Relaxed surfaces of SbCs3Te4 (I-43m)

Miller indices refer to the conventional cell with roughly a = 9.3 Å. A slab's termination, or an adsorbate's site, needn't be the most stable one. Unless it was free, the lattice is the bulk crystal's, which may come from another functional.

A (100) slab (9 Cs, 3 Sb and 12 Te atoms), relaxed in r2SCAN+rVV10 with the first 8 atoms held:
24
Lattice="9.0613 0 0 0 9.0613 0 0 0 28.6171" pbc="T T F"
Te 6.119 2.943 12.721
Te 2.943 6.119 12.721
Cs 0 0 14.309
Cs 4.531 0 14.309
Cs 0 4.531 14.309
Sb 4.531 4.531 14.309
Te 2.943 2.943 15.896
Te 6.119 6.119 15.896
Te 7.511 1.55 8.323
Te 1.55 7.511 8.323
Cs 4.531 4.531 9.71
Sb 0 0 9.919
Cs 4.531 0 9.928
Cs 0 4.531 9.928
Te 1.623 1.623 11.483
Te 7.439 7.439 11.483
Te 7.439 1.623 17.134
Te 1.623 7.439 17.134
Sb 0 0 18.699
Cs 4.531 0 18.689
Cs 0 4.531 18.689
Cs 4.531 4.531 18.907
Te 1.55 1.55 20.295
Te 7.511 7.511 20.295

A (310) slab (12 Cs, 4 Sb and 16 Te atoms), relaxed in r2SCAN+rVV10 with the first 10 atoms held:
32
Lattice="9.0613 0 0 -4.5306 14.3271 0 0 0 28.9935" pbc="T T F"
Cs 0 0 13.064
Sb 4.531 0 13.064
Te 2.943 7.592 13.921
Te 1.588 12.319 14.068
Cs 0 4.298 14.497
Cs 4.531 4.298 14.497
Te -2.943 10.605 14.925
Te 2.943 1.004 15.073
Cs 0 8.596 15.929
Sb 4.531 8.596 15.929
Te -1.636 7.551 8.688
Cs 4.898 4.487 9.308
Te -0.621 3.397 10.447
Sb -0.557 6.138 10.702
Te 2.164 6.605 11.115
Te -1.598 13.135 11.18
Cs 5.021 9.631 11.32
Cs 0.261 9.93 11.539
Te 6.235 2.083 11.928
Te -1.934 6.938 12.903
Te 7.198 1.998 16.69
Te 6.103 6.633 17.111
Cs 4.308 13.011 17.102
Cs -0.232 12.659 17.182
Te 1.375 4.962 17.874
Te 2.976 9.59 18.153
Cs 4.147 2.578 18.637
Sb -0.371 2.993 18.772
Cs -0.443 7.48 19.81
Te 0.999 0.978 19.94
Cs 4.038 6.552 20.104
Te 7.09 4.149 20.666

A (411) slab (15 Cs, 5 Sb and 20 Te atoms), relaxed in r2SCAN+rVV10 with the first 16 atoms held:
40
Lattice="12.8146 0 0 -6.4073 13.5919 0 0 0 26.5301" pbc="T T F"
Sb 0 9.061 11.823
Cs 6.407 9.061 11.823
Te 6.407 4.608 11.933
Te 2.246 2.04 12.462
Te 10.569 2.04 12.462
Te 0 6.415 12.571
Cs -3.204 12.082 12.891
Cs 3.204 12.082 12.891
Sb 0 1.51 13.959
Cs 6.407 1.51 13.959
Te 0 10.649 14.069
Te 4.162 8.08 14.597
Te 8.653 8.08 14.597
Te 6.407 12.456 14.707
Cs 3.204 4.531 15.027
Cs 9.611 4.531 15.027
Te 4.149 3.006 8.4
Te 8.665 3.006 8.4
Te 6.407 10.671 8.36
Cs -3.022 12.776 8.447
Cs 3.022 12.776 8.447
Cs 0 2.7 9.513
Sb 6.407 2.696 9.883
Te -2.25 9.508 10.349
Te 2.25 9.508 10.349
Te 6.407 12.576 10.319
Cs 3.192 5.886 10.635
Cs 9.623 5.886 10.635
Te 6.407 0.06 10.67
Cs 0 7.386 16.018
Sb 6.407 7.645 16.147
Te 0 3.064 16.246
Cs -3.23 10.816 16.82
Cs 3.23 10.816 16.82
Te 4.174 0.889 16.957
Te 8.641 0.889 16.957
Te 6.407 5.109 17.025
Sb 0 13.06 17.461
Te 6.407 9.437 18.231
Cs 6.407 13.578 18.247

A (321) slab (30 Cs, 10 Sb and 40 Te atoms), relaxed in r2SCAN+rVV10 with the first 32 atoms held:
80
Lattice="15.6946 0 0 -2.6158 19.5746 0 0 0 28.4887" pbc="T T F"
Cs 5.232 6.991 12.309
Cs 13.079 6.991 12.309
Sb 0 16.778 12.309
Te 2.75 16.778 12.309
Sb 7.847 16.778 12.309
Te 10.598 16.778 12.309
Te 6.931 3.705 12.434
Te 14.778 3.705 12.434
Te 1.699 7.827 13.033
Te 9.546 7.827 13.033
Cs 2.616 3.495 13.52
Cs 10.463 3.495 13.52
Cs 5.232 13.283 13.52
Cs 13.079 13.283 13.52
Te 1.699 12.238 13.882
Te 9.546 12.238 13.882
Cs 0 0 14.731
Cs 7.847 0 14.731
Sb 2.616 9.787 14.731
Te 5.366 9.787 14.731
Sb 10.463 9.787 14.731
Te 13.213 9.787 14.731
Te -0.917 16.288 14.856
Te 6.931 16.288 14.856
Te 4.315 0.836 15.455
Te 12.162 0.836 15.455
Cs 0 6.292 15.942
Cs 7.847 6.292 15.942
Cs 2.616 16.079 15.942
Cs 10.463 16.079 15.942
Te 4.315 5.247 16.304
Te 12.162 5.247 16.304
Te 14.134 2.165 8.134
Cs 11.199 6.866 8.275
Cs 3.522 6.04 8.451
Cs 4.892 17.21 9.02
Cs 12.816 18.031 8.967
Te -0.29 6.374 9.102
Te 7.348 6.727 9.193
Te 2.384 2.712 9.826
Te 10.439 3.564 9.807
Sb -0.183 3.765 9.794
Sb 7.72 4.01 9.765
Te 11.685 10.15 9.959
Cs 10.756 13.642 10.179
Cs 2.561 13.367 10.467
Te 7.066 14.728 10.527
Te -0.9 14.849 10.501
Te 2.715 9.14 10.834
Cs 8.09 10.271 10.754
Cs 5.557 0.787 10.925
Cs 12.838 0.861 11.336
Cs -0.727 10.515 11.253
Te 6.858 19.167 11.348
Te -0.575 19.434 11.379
Te 0.338 2.779 16.931
Sb 13.307 2.665 17.123
Sb 5.29 2.796 17.137
Te 8.042 2.763 17.114
Te 1.578 9.29 17.232
Te 9.478 9.418 17.298
Cs 8.099 13.063 17.276
Te 4.249 12.681 17.488
Cs 0.445 13.115 17.468
Te 12.359 13.543 17.686
Te 5.807 16.492 18.055
Cs 5.216 9.091 18.294
Cs 13.069 10.016 18.447
Te 13.156 6.349 18.576
Cs -0.175 19.14 18.639
Te 12.042 17.84 18.777
Cs 8.273 19.041 18.805
Cs 1.842 5.074 19.395
Sb 4.522 14.519 19.482
Cs 9.928 4.807 19.621
Te 2.196 16.271 19.605
Te 4.573 2.517 19.726
Sb 12.773 15.383 19.687
Te 12.836 2.414 19.753
Te -0.2 15.315 20.676
